Relaxed point defects in ZnBeSe2 (Pm)

Each is one defect in a periodic cell, named by the atoms that it adds and removes. Nearby atoms may have rearranged, and its site needn't be the most stable one. Unless it was free, the lattice is the bulk crystal's, which may come from another functional.

One Se vacancy (Be48Se95Zn48, charge +2), loosely relaxed in r2SCAN:
191
Lattice="0 7.6095 -6.2796 0 -7.6095 -6.2796 -39.9252 0 0" pbc="T T T"
Zn -25.922 0.001 -12.542
Se -29.063 -1.904 -10.316
Se -22.881 -1.901 -10.3
Se -32.547 0.002 -10.288
Se -19.393 0 -10.321
Se -12.772 0.001 -10.322
Se -6.571 0.002 -10.311
Se -29.062 1.906 -10.317
Se -22.88 1.903 -10.299
Se -35.573 -1.978 -10.166
Se -3.021 -1.877 -10.177
Se -3.022 1.878 -10.177
Se -35.574 1.984 -10.167
Se -16.31 -1.902 -10.107
Se -9.657 -1.903 -10.108
Se -25.965 0.001 -10.092
Se -16.31 1.903 -10.106
Se -9.659 1.904 -10.108
Zn -30.219 -3.808 -9.403
Be -33.425 -1.928 -9.445
Be -27 -1.902 -9.422
Zn -20.593 -1.902 -9.412
Zn -13.99 -1.902 -9.4
Be -7.55 -1.903 -9.447
Zn -30.217 0.001 -9.401
Be -23.811 0.001 -9.45
Be -17.356 0 -9.43
Be -10.746 0 -9.437
Zn -4.361 0 -9.375
Be -33.426 1.933 -9.448
Be -26.999 1.903 -9.421
Zn -20.593 1.903 -9.412
Zn -13.99 1.903 -9.4
Be -7.551 1.907 -9.446
Zn -30.219 3.81 -9.403
Zn -36.881 -3.816 -9.343
Zn -0.931 2.311 -9.25
Zn -36.88 3.823 -9.343
Zn -0.932 -2.305 -9.25
Zn -36.334 0.002 -9.243
Se -33.372 -5.705 -7.162
Se -27.161 -5.707 -7.17
Se -7.372 -5.704 -7.163
Se -23.663 -3.804 -7.16
Se -17.463 -3.804 -7.182
Se -10.852 -3.803 -7.189
Se -33.382 -1.902 -7.157
Se -27.159 -1.901 -7.171
Se -7.373 -1.9 -7.164
Se -23.664 0.001 -7.16
Se -17.463 0 -7.183
Se -10.853 0.001 -7.188
Se -33.383 1.905 -7.16
Se -27.16 1.902 -7.17
Se -7.373 1.903 -7.164
Se -23.663 3.806 -7.16
Se -17.463 3.805 -7.182
Se -10.852 3.805 -7.189
Se -33.369 5.708 -7.159
Se -27.16 5.708 -7.17
Se -7.372 5.707 -7.163
Se -20.576 -5.706 -6.962
Se -13.931 -5.706 -6.965
Se -0.707 -5.668 -6.96
Se -36.993 -3.787 -6.962
Se -30.268 -3.802 -6.957
Se -4.315 -3.785 -7.021
Se -20.576 -1.902 -6.962
Se -13.931 -1.902 -6.965
Se -0.707 -1.892 -6.96
Se -36.988 0.002 -6.998
Se -30.277 0.001 -6.956
Se -4.315 0.001 -6.979
Se -20.576 1.903 -6.962
Se -13.931 1.903 -6.966
Se -0.708 1.895 -6.959
Se -36.994 3.794 -6.963
Se -30.269 3.805 -6.957
Se -4.315 3.788 -7.019
Se -20.575 5.707 -6.961
Se -13.931 5.707 -6.965
Se -0.706 5.672 -6.959
Zn -35.621 -5.674 -6.315
Be -29.183 -5.708 -6.286
Be -22.709 -5.707 -6.308
Zn -16.283 -5.707 -6.259
Zn -9.693 -5.706 -6.278
Zn -3.098 -5.705 -6.309
Zn -39.296 -3.788 -6.25
Be -32.377 -3.801 -6.301
Zn -25.921 -3.805 -6.264
Be -19.514 -3.804 -6.293
Be -12.91 -3.804 -6.289
Be -6.465 -3.801 -6.318
Zn -35.628 -1.906 -6.253
Be -29.18 -1.898 -6.286
Be -22.708 -1.902 -6.308
Zn -16.283 -1.902 -6.259
Zn -9.694 -1.9 -6.277
Zn -39.298 0.001 -6.309
Be -32.386 0.003 -6.298
Zn -25.921 0.001 -6.263
Be -19.514 0 -6.293
Be -12.911 0.001 -6.289
Be -6.471 0.002 -6.308
Zn -35.628 1.911 -6.253
Be -29.18 1.901 -6.286
Be -22.708 1.903 -6.308
Zn -16.283 1.903 -6.259
Zn -9.694 1.903 -6.277
Be -32.377 3.802 -6.3
Zn -25.921 3.805 -6.264
Be -19.514 3.805 -6.293
Be -12.91 3.805 -6.289
Be -6.465 3.804 -6.318
Zn -35.62 5.679 -6.314
Be -29.181 5.709 -6.286
Be -22.708 5.708 -6.308
Zn -16.283 5.707 -6.259
Zn -9.693 5.708 -6.278
Zn -3.098 5.708 -6.309
Zn -3.086 -1.901 -6.219
Zn -3.087 1.903 -6.218
Zn -39.297 3.79 -6.246
Se -32.534 -3.784 -4.017
Se -19.393 -3.804 -4.041
Se -12.772 -3.804 -4.042
Se -6.57 -3.799 -4.037
Se -29.059 -1.9 -4.037
Se -22.88 -1.903 -4.02
Se -32.551 0 -4.013
Se -19.393 0 -4.041
Se -12.773 0 -4.042
Se -6.551 0.001 -4.028
Se -29.058 1.903 -4.037
Se -22.881 1.904 -4.02
Se -32.534 3.789 -4.016
Se -19.393 3.805 -4.041
Se -12.773 3.805 -4.042
Se -6.571 3.801 -4.036
Se -39.228 0.002 -3.87
Se -39.217 -3.867 -3.846
Se -25.966 -3.803 -3.814
Se -35.625 -1.898 -3.835
Se -16.311 -1.903 -3.827
Se -9.656 -1.899 -3.829
Se -2.928 -1.915 -3.831
Se -25.962 0.002 -3.812
Se -35.624 1.903 -3.833
Se -16.311 1.903 -3.827
Se -9.655 1.901 -3.829
Se -2.927 1.919 -3.829
Se -25.965 3.805 -3.814
Se -39.219 3.875 -3.843
Be -23.813 -3.805 -3.17
Be -17.356 -3.805 -3.15
Be -10.745 -3.802 -3.158
Zn -4.334 -3.796 -3.164
Be -33.463 -1.896 -3.161
Be -7.546 -1.897 -3.168
Be -23.809 0 -3.171
Be -17.356 0 -3.15
Be -10.746 0.001 -3.158
Zn -4.294 0.002 -3.173
Be -33.462 1.898 -3.164
Be -7.545 1.898 -3.168
Be -23.812 3.806 -3.17
Be -17.356 3.805 -3.15
Be -10.745 3.804 -3.158
Zn -4.335 3.798 -3.165
Be -26.998 -1.899 -3.141
Zn -20.593 -1.902 -3.132
Zn -13.991 -1.902 -3.12
Zn -0.61 -1.914 -3.124
Zn -36.877 0.002 -3.089
Zn -30.222 0.002 -3.127
Be -26.997 1.902 -3.141
Zn -20.593 1.903 -3.132
Zn -13.991 1.902 -3.121
Zn -0.609 1.92 -3.125
Se -23.664 0 -0.88
Se -17.464 0 -0.903
Se -10.853 0.001 -0.908
Se -30.277 0.001 -0.679
Se -4.328 0.002 -0.747
Se -36.98 0.002 -0.641
Zn -39.323 0.003 -0.518
Be -32.384 0.003 -0.015
Be -19.514 0.001 -0.013
Be -12.911 0.001 -0.01
Be -6.468 0.002 -0.038

One Se vacancy (Be48Se95Zn48, charge -2), relaxed in r2SCAN:
191
Lattice="0 7.6095 -6.2796 0 -7.6095 -6.2796 -39.9252 0 0" pbc="T T T"
Be -6.328 0.001 -12.557
Zn -39.12 0.002 -11.477
Se -29.101 -1.904 -10.345
Se -22.891 -1.902 -10.309
Se -32.603 0.001 -10.349
Se -19.388 0.001 -10.324
Se -12.743 0 -10.318
Se -6.54 0.001 -10.277
Se -29.102 1.906 -10.344
Se -22.891 1.904 -10.309
Se -35.639 -1.903 -10.167
Se -35.639 1.906 -10.167
Se -16.296 -1.902 -10.107
Se -9.621 -1.909 -10.087
Se -3 -1.917 -10.078
Se -25.988 0.001 -10.121
Se -16.296 1.903 -10.107
Se -9.621 1.91 -10.087
Se -3.004 1.921 -10.078
Zn -37.28 0.001 -9.895
Be -33.583 -1.901 -9.48
Be -27.08 -1.902 -9.457
Zn -30.367 0 -9.46
Be -23.862 0.001 -9.466
Zn -0.631 1.237 -9.457
Be -33.583 1.904 -9.48
Be -27.08 1.904 -9.457
Zn -37.014 -3.761 -9.435
Zn -4.169 -3.842 -9.358
Zn -20.61 -1.902 -9.431
Zn -13.934 -1.903 -9.404
Be -7.441 -1.909 -9.433
Zn -0.633 -1.217 -9.45
Be -17.342 0.001 -9.433
Be -10.666 0.001 -9.424
Zn -4.224 0 -9.383
Zn -20.61 1.903 -9.43
Zn -13.934 1.903 -9.404
Be -7.441 1.91 -9.433
Zn -37.015 3.763 -9.435
Zn -4.171 3.846 -9.359
Se -37.117 0.002 -7.267
Se -33.429 -5.698 -7.217
Se -27.2 -5.706 -7.2
Se -23.686 -3.803 -7.172
Se -17.46 -3.804 -7.18
Se -10.811 -3.804 -7.168
Se -33.448 -1.898 -7.197
Se -27.198 -1.9 -7.2
Se -23.685 0.001 -7.173
Se -17.462 0 -7.18
Se -10.81 0.001 -7.168
Se -33.449 1.901 -7.197
Se -27.198 1.903 -7.2
Se -23.686 3.805 -7.172
Se -17.461 3.805 -7.18
Se -10.81 3.804 -7.168
Se -33.429 5.701 -7.217
Se -27.199 5.708 -7.2
Se -7.306 -5.704 -7.138
Se -7.3 -1.902 -7.138
Se -7.3 1.904 -7.138
Se -7.306 5.706 -7.138
Se -20.584 -5.706 -6.97
Se -13.91 -5.707 -6.965
Se -37.038 -3.822 -7.016
Se -30.32 -3.797 -6.995
Se -20.583 -1.902 -6.971
Se -13.91 -1.902 -6.965
Se -0.643 -1.907 -7.022
Se -30.328 0.002 -6.994
Se -20.583 1.904 -6.971
Se -13.91 1.903 -6.965
Se -0.642 1.908 -7.024
Se -37.039 3.826 -7.017
Se -30.321 3.801 -6.995
Se -20.584 5.708 -6.971
Se -13.911 5.708 -6.964
Se -4.231 -3.809 -6.934
Se -4.243 0.002 -6.936
Se -4.231 3.812 -6.935
Se -0.556 -5.869 -6.784
Se -0.556 5.872 -6.782
Be -32.508 -3.8 -6.358
Zn -35.838 -1.841 -6.389
Be -32.518 0.002 -6.355
Zn -35.838 1.845 -6.389
Be -32.509 3.803 -6.358
Zn -35.751 -5.731 -6.301
Be -29.279 -5.702 -6.318
Be -22.738 -5.706 -6.326
Zn -16.242 -5.707 -6.268
Zn -9.555 -5.706 -6.265
Zn -26.001 -3.804 -6.301
Be -19.513 -3.804 -6.3
Be -12.839 -3.804 -6.292
Be -6.318 -3.805 -6.266
Be -29.278 -1.897 -6.319
Be -22.737 -1.901 -6.325
Zn -16.242 -1.901 -6.268
Zn -9.553 -1.902 -6.269
Zn -25.999 0.001 -6.301
Be -19.515 0.001 -6.3
Be -12.84 0.001 -6.292
Be -6.321 0.001 -6.26
Be -29.278 1.901 -6.319
Be -22.737 1.903 -6.325
Zn -16.242 1.902 -6.268
Zn -9.553 1.903 -6.268
Zn -26.001 3.806 -6.302
Be -19.514 3.806 -6.3
Be -12.839 3.805 -6.292
Be -6.318 3.807 -6.266
Zn -35.751 5.735 -6.3
Be -29.279 5.705 -6.319
Be -22.738 5.708 -6.325
Zn -16.242 5.708 -6.268
Zn -9.556 5.707 -6.266
Zn -2.894 -5.713 -6.192
Zn -39.368 -3.822 -6.167
Zn -2.898 -1.895 -6.196
Zn -39.327 0.001 -6.201
Zn -2.896 1.899 -6.198
Zn -39.367 3.824 -6.165
Zn -2.895 5.718 -6.193
Se -32.606 -3.801 -4.065
Se -29.104 -1.897 -4.064
Se -32.631 0.002 -4.061
Se -29.104 1.899 -4.064
Se -32.606 3.805 -4.065
Se -19.389 -3.804 -4.044
Se -12.745 -3.803 -4.039
Se -6.505 -3.79 -3.987
Se -22.89 -1.902 -4.03
Se -19.389 0.001 -4.045
Se -12.746 0.001 -4.039
Se -6.462 0.001 -3.978
Se -22.891 1.904 -4.03
Se -19.389 3.805 -4.044
Se -12.745 3.803 -4.039
Se -6.504 3.791 -3.987
Se -35.702 -1.922 -3.948
Se -35.701 1.923 -3.948
Se -39.358 -4.036 -3.76
Se -25.99 -3.802 -3.842
Se -16.298 -1.902 -3.828
Se -9.613 -1.894 -3.81
Se -2.813 -1.909 -3.779
Se -39.226 0.001 -3.817
Se -25.986 0.002 -3.841
Se -16.298 1.903 -3.828
Se -9.614 1.895 -3.809
Se -2.812 1.91 -3.779
Se -25.99 3.804 -3.842
Se -39.359 4.043 -3.757
Zn -30.369 -3.8 -3.179
Be -23.863 -3.803 -3.186
Be -17.343 -3.805 -3.153
Be -33.618 -1.913 -3.222
Be -27.081 -1.898 -3.177
Zn -20.61 -1.901 -3.151
Be -7.43 -1.894 -3.155
Zn -30.381 0.001 -3.176
Be -23.861 0.001 -3.186
Be -17.343 0.001 -3.153
Be -33.617 1.916 -3.222
Be -27.081 1.901 -3.177
Zn -20.61 1.903 -3.151
Be -7.431 1.895 -3.154
Zn -30.369 3.802 -3.179
Be -23.864 3.805 -3.186
Be -17.343 3.806 -3.153
Be -10.669 -3.798 -3.145
Zn -13.937 -1.902 -3.124
Zn -36.891 0.001 -3.107
Be -10.671 0 -3.145
Zn -4.094 0 -3.093
Zn -13.937 1.903 -3.124
Be -10.668 3.799 -3.145
Zn -0.438 -1.969 -2.918
Zn -0.436 1.972 -2.919
Se -23.686 0.001 -0.893
Se -17.461 0 -0.9
Se -10.811 0.001 -0.887
Se -37.006 0.002 -0.757
Se -30.319 0.001 -0.716
Se -4.247 0.003 -0.68
Be -32.506 0.002 -0.089
Zn -26.001 0.001 -0.021
Be -19.514 0.001 -0.021
Be -12.839 0.001 -0.011

One Se vacancy (Be48Se95Zn48, charge +1, atomic moments summing to 0.4 μB), relaxed in r2SCAN:
191
Lattice="0 7.6095 -6.2796 0 -7.6095 -6.2796 -39.9252 0 0" pbc="T T T"
Zn -39.431 0.001 -12.523
Zn -25.949 0.001 -12.549
Se -29.08 -1.9 -10.306
Se -22.889 -1.902 -10.298
Se -32.582 0.001 -10.279
Se -19.392 0.001 -10.318
Se -12.757 0.001 -10.326
Se -6.555 0.002 -10.328
Se -29.08 1.901 -10.306
Se -22.889 1.904 -10.298
Se -35.598 -1.971 -10.159
Se -2.95 -1.87 -10.153
Se -2.95 1.872 -10.153
Se -35.597 1.974 -10.159
Se -16.3 -1.902 -10.107
Se -9.637 -1.906 -10.111
Se -25.978 0.001 -10.095
Se -16.3 1.903 -10.107
Se -9.638 1.907 -10.11
Be -7.507 -1.904 -9.46
Zn -0.631 -1.654 -9.497
Zn -0.632 1.659 -9.496
Be -7.507 1.907 -9.46
Zn -36.956 -3.808 -9.37
Zn -30.259 -3.809 -9.403
Be -33.475 -1.927 -9.427
Be -27.025 -1.901 -9.419
Zn -20.599 -1.901 -9.415
Zn -13.962 -1.902 -9.407
Zn -30.277 0.001 -9.402
Be -23.83 0.001 -9.449
Be -17.348 0.001 -9.432
Be -10.715 0 -9.441
Zn -4.307 0.001 -9.435
Be -33.474 1.93 -9.427
Be -27.025 1.904 -9.418
Zn -20.599 1.903 -9.415
Zn -13.962 1.904 -9.407
Zn -36.957 3.81 -9.371
Zn -30.258 3.812 -9.403
Zn -36.414 0.002 -9.234
Se -27.183 -5.707 -7.165
Se -7.351 -5.701 -7.173
Se -23.676 -3.804 -7.156
Se -17.466 -3.804 -7.183
Se -10.837 -3.804 -7.19
Se -27.183 -1.901 -7.166
Se -7.352 -1.9 -7.171
Se -23.676 0.001 -7.157
Se -17.467 0.001 -7.184
Se -10.838 0.001 -7.19
Se -27.183 1.903 -7.166
Se -7.352 1.902 -7.171
Se -23.676 3.806 -7.156
Se -17.466 3.806 -7.183
Se -10.837 3.805 -7.19
Se -27.182 5.709 -7.166
Se -7.351 5.703 -7.173
Se -33.405 -5.71 -7.147
Se -33.414 -1.901 -7.137
Se -0.669 -1.869 -7.078
Se -33.415 1.904 -7.138
Se -0.67 1.872 -7.078
Se -33.404 5.713 -7.147
Se -20.581 -5.706 -6.962
Se -13.925 -5.707 -6.969
Se -37.008 -3.792 -6.973
Se -30.297 -3.803 -6.952
Se -4.289 -3.789 -7.027
Se -20.581 -1.902 -6.962
Se -13.925 -1.901 -6.969
Se -37.036 0.002 -6.978
Se -30.298 0.001 -6.951
Se -4.288 0.002 -7.012
Se -20.581 1.903 -6.962
Se -13.925 1.903 -6.969
Se -37.008 3.794 -6.973
Se -30.297 3.807 -6.953
Se -4.289 3.792 -7.026
Se -20.581 5.708 -6.962
Se -13.925 5.708 -6.968
Se -0.705 -5.683 -6.945
Se -0.705 5.685 -6.945
Zn -35.683 -5.702 -6.31
Be -29.217 -5.706 -6.278
Be -22.718 -5.706 -6.308
Zn -16.273 -5.707 -6.263
Zn -9.645 -5.705 -6.284
Zn -3.075 -5.706 -6.268
Zn -39.327 -3.759 -6.257
Be -32.425 -3.802 -6.292
Zn -25.949 -3.804 -6.27
Be -19.515 -3.804 -6.292
Be -12.887 -3.803 -6.296
Be -6.417 -3.798 -6.325
Be -29.216 -1.9 -6.277
Be -22.718 -1.901 -6.309
Zn -16.273 -1.901 -6.264
Zn -9.645 -1.901 -6.284
Zn -3.005 -1.895 -6.284
Be -32.425 0.002 -6.291
Zn -25.949 0.001 -6.27
Be -19.515 0.001 -6.292
Be -12.887 0.001 -6.295
Be -6.418 0.001 -6.321
Be -29.217 1.904 -6.278
Be -22.718 1.903 -6.308
Zn -16.273 1.903 -6.263
Zn -9.645 1.903 -6.284
Zn -3.005 1.898 -6.284
Zn -39.327 3.761 -6.256
Be -32.425 3.805 -6.292
Zn -25.949 3.806 -6.27
Be -19.515 3.805 -6.292
Be -12.887 3.805 -6.296
Be -6.417 3.801 -6.325
Zn -35.682 5.704 -6.311
Be -29.217 5.709 -6.278
Be -22.718 5.708 -6.308
Zn -16.273 5.709 -6.264
Zn -9.645 5.706 -6.284
Zn -3.075 5.708 -6.268
Zn -35.69 -1.897 -6.239
Zn -39.374 0.002 -6.213
Zn -35.689 1.901 -6.239
Se -32.563 -3.786 -4.002
Se -19.392 -3.804 -4.039
Se -12.758 -3.802 -4.047
Se -6.52 -3.805 -4.04
Se -29.078 -1.893 -4.026
Se -22.888 -1.902 -4.018
Se -32.592 0.002 -4.003
Se -19.393 0.001 -4.039
Se -12.754 0.001 -4.046
Se -6.517 0.001 -4.04
Se -29.078 1.896 -4.027
Se -22.889 1.904 -4.018
Se -32.563 3.789 -4.002
Se -19.392 3.806 -4.039
Se -12.758 3.804 -4.047
Se -6.521 3.807 -4.04
Se -2.888 -1.911 -3.876
Se -2.888 1.913 -3.876
Se -39.274 -3.944 -3.847
Se -25.979 -3.803 -3.816
Se -35.672 -1.889 -3.812
Se -16.3 -1.901 -3.828
Se -9.629 -1.901 -3.831
Se -39.254 0.001 -3.818
Se -25.975 0.002 -3.815
Se -35.671 1.891 -3.812
Se -16.3 1.903 -3.828
Se -9.629 1.904 -3.831
Se -25.979 3.805 -3.816
Se -39.274 3.947 -3.847
Be -23.831 -3.804 -3.169
Be -17.349 -3.804 -3.152
Be -10.716 -3.802 -3.162
Zn -4.243 -3.792 -3.168
Be -7.495 -1.901 -3.181
Be -23.828 0.001 -3.169
Be -17.349 0.001 -3.153
Be -10.71 0.001 -3.162
Zn -4.23 0.001 -3.185
Be -7.495 1.903 -3.181
Be -23.831 3.806 -3.169
Be -17.349 3.805 -3.153
Be -10.716 3.803 -3.161
Zn -4.244 3.795 -3.169
Zn -0.589 -1.96 -3.086
Be -33.524 -1.898 -3.15
Be -27.023 -1.898 -3.138
Zn -20.599 -1.902 -3.135
Zn -13.962 -1.9 -3.127
Zn -30.288 0.002 -3.121
Be -33.524 1.901 -3.15
Be -27.023 1.901 -3.138
Zn -20.599 1.903 -3.135
Zn -13.962 1.902 -3.127
Zn -0.589 1.962 -3.086
Zn -36.949 0.002 -3.02
Se -23.676 0.001 -0.877
Se -17.467 0.001 -0.904
Se -10.835 0.001 -0.91
Se -4.302 0.001 -0.762
Se -30.298 0.001 -0.67
Se -37.084 0.001 -0.572
Be -6.426 0.001 -0.055
Be -32.424 0.002 -0.011
Be -19.515 0.001 -0.012
Be -12.886 0.001 -0.016

One Se vacancy (Be48Se95Zn48, charge -1, atomic moments summing to 0.6 μB), relaxed in r2SCAN:
191
Lattice="0 7.6095 -6.2796 0 -7.6095 -6.2796 -39.9252 0 0" pbc="T T T"
Zn -39.214 0.001 -11.611
Se -29.123 -1.905 -10.349
Se -22.901 -1.901 -10.315
Se -32.632 0.002 -10.338
Se -19.387 0.001 -10.324
Se -12.727 0 -10.311
Se -6.508 0.001 -10.275
Se -29.123 1.906 -10.349
Se -22.9 1.904 -10.315
Se -35.694 -1.891 -10.164
Se -35.694 1.895 -10.164
Se -16.288 -1.902 -10.106
Se -9.593 -1.906 -10.079
Se -2.91 -1.882 -10.067
Se -26.002 0.002 -10.132
Se -16.288 1.904 -10.106
Se -9.593 1.908 -10.079
Se -2.91 1.884 -10.066
Zn -37.269 0.002 -9.77
Be -33.606 -1.888 -9.468
Be -27.083 -1.901 -9.464
Zn -0.496 -1.323 -9.504
Zn -30.367 0 -9.463
Be -23.865 0.001 -9.472
Zn -0.496 1.324 -9.503
Be -33.606 1.891 -9.468
Be -27.084 1.904 -9.464
Zn -4.15 -3.812 -9.376
Zn -20.612 -1.901 -9.435
Zn -13.933 -1.902 -9.398
Be -7.429 -1.907 -9.422
Be -17.338 0.001 -9.432
Be -10.659 0.001 -9.418
Zn -4.219 0.001 -9.383
Zn -20.611 1.903 -9.435
Zn -13.933 1.903 -9.398
Be -7.429 1.909 -9.422
Zn -4.15 3.814 -9.376
Se -33.451 -5.704 -7.207
Se -27.217 -5.705 -7.207
Se -23.693 -3.803 -7.177
Se -17.459 -3.804 -7.18
Se -10.797 -3.805 -7.163
Se -33.471 -1.894 -7.186
Se -27.217 -1.902 -7.207
Se -37.12 0.002 -7.222
Se -23.695 0.001 -7.177
Se -17.46 0.001 -7.18
Se -10.793 0.001 -7.162
Se -33.471 1.897 -7.185
Se -27.217 1.903 -7.207
Se -23.693 3.806 -7.177
Se -17.459 3.805 -7.18
Se -10.797 3.806 -7.163
Se -33.451 5.708 -7.208
Se -27.217 5.706 -7.208
Se -7.29 -5.701 -7.128
Se -7.289 -1.903 -7.126
Se -0.628 -1.871 -7.063
Se -7.289 1.905 -7.126
Se -0.626 1.874 -7.063
Se -7.29 5.704 -7.128
Se -20.587 -5.706 -6.975
Se -13.9 -5.707 -6.958
Se -37.039 -3.817 -7.017
Se -30.346 -3.8 -6.998
Se -4.213 -3.809 -6.95
Se -20.587 -1.902 -6.975
Se -13.9 -1.901 -6.958
Se -30.344 0.002 -7
Se -20.587 1.903 -6.975
Se -13.9 1.902 -6.958
Se -37.039 3.82 -7.018
Se -30.347 3.803 -6.998
Se -20.587 5.708 -6.975
Se -13.9 5.709 -6.957
Se -4.232 0.002 -6.943
Se -4.213 3.812 -6.95
Se -0.566 -5.841 -6.798
Se -0.566 5.845 -6.799
Zn -35.825 -1.85 -6.363
Zn -35.825 1.853 -6.363
Be -6.326 -7.608 -6.279
Zn -35.744 -5.717 -6.299
Be -29.284 -5.704 -6.325
Be -22.739 -5.706 -6.33
Zn -16.244 -5.707 -6.267
Zn -9.559 -5.704 -6.256
Be -32.515 -3.801 -6.349
Zn -25.996 -3.804 -6.314
Be -19.515 -3.804 -6.3
Be -12.837 -3.804 -6.285
Be -6.314 -3.803 -6.265
Be -29.284 -1.9 -6.324
Be -22.738 -1.901 -6.329
Zn -16.244 -1.901 -6.267
Zn -9.559 -1.904 -6.257
Be -32.51 0.002 -6.347
Zn -25.998 0.001 -6.315
Be -19.516 0.001 -6.3
Be -12.835 0.001 -6.284
Be -6.326 0.001 -6.261
Be -29.284 1.903 -6.325
Be -22.738 1.903 -6.33
Zn -16.244 1.903 -6.267
Zn -9.56 1.906 -6.257
Be -32.515 3.804 -6.349
Zn -25.996 3.805 -6.314
Be -19.515 3.806 -6.3
Be -12.837 3.805 -6.285
Be -6.314 3.806 -6.265
Zn -35.744 5.72 -6.299
Be -29.283 5.706 -6.325
Be -22.738 5.709 -6.33
Zn -16.244 5.708 -6.267
Zn -9.56 5.705 -6.256
Zn -2.915 -5.713 -6.183
Zn -39.36 -3.792 -6.213
Zn -2.9 -1.895 -6.226
Zn -39.319 0.001 -6.173
Zn -2.899 1.898 -6.227
Zn -39.36 3.796 -6.213
Zn -2.915 5.716 -6.183
Se -32.641 -3.809 -4.055
Se -29.123 -1.9 -4.069
Se -32.647 0.002 -4.055
Se -29.123 1.902 -4.069
Se -32.641 3.812 -4.055
Se -19.387 -3.803 -4.044
Se -12.728 -3.803 -4.032
Se -6.466 -3.799 -3.983
Se -22.902 -1.902 -4.035
Se -19.387 0.001 -4.044
Se -12.726 0 -4.031
Se -6.45 0.001 -3.981
Se -22.901 1.904 -4.035
Se -19.388 3.806 -4.044
Se -12.727 3.804 -4.032
Se -6.466 3.801 -3.983
Se -26.003 -3.803 -3.853
Se -35.726 -1.886 -3.913
Se -26.002 0.002 -3.853
Se -35.726 1.891 -3.913
Se -26.003 3.806 -3.853
Se -39.339 -3.989 -3.796
Se -16.288 -1.901 -3.826
Se -9.585 -1.899 -3.8
Se -2.821 -1.91 -3.803
Se -39.249 0.002 -3.797
Se -16.288 1.903 -3.826
Se -9.585 1.901 -3.8
Se -2.822 1.912 -3.804
Se -39.339 3.991 -3.796
Zn -37.004 -3.819 -3.157
Zn -30.372 -3.802 -3.181
Be -23.866 -3.804 -3.192
Be -17.339 -3.804 -3.152
Be -33.62 -1.907 -3.213
Be -27.083 -1.901 -3.184
Zn -20.612 -1.901 -3.155
Zn -30.373 0.001 -3.183
Be -23.865 0.001 -3.192
Be -17.339 0.001 -3.153
Be -33.62 1.911 -3.213
Be -27.083 1.904 -3.184
Zn -20.612 1.903 -3.155
Zn -37.005 3.824 -3.156
Zn -30.372 3.803 -3.181
Be -23.866 3.806 -3.192
Be -17.339 3.805 -3.153
Be -10.659 -3.801 -3.139
Zn -13.934 -1.901 -3.118
Be -7.417 -1.899 -3.142
Be -10.656 0.001 -3.139
Zn -4.12 0.001 -3.104
Zn -13.933 1.902 -3.118
Be -7.417 1.901 -3.142
Be -10.66 3.803 -3.139
Zn -36.952 0.003 -3.029
Zn -0.499 -1.957 -2.937
Zn -0.499 1.96 -2.937
Se -23.696 0.001 -0.897
Se -17.46 0.001 -0.9
Se -10.792 0.001 -0.882
Se -30.34 0.001 -0.721
Se -4.229 0.002 -0.684
Se -37.084 0.002 -0.639
Be -32.505 0.002 -0.078
Zn -25.999 0.001 -0.034
Be -19.516 0.001 -0.02
Be -12.835 0.001 -0.005
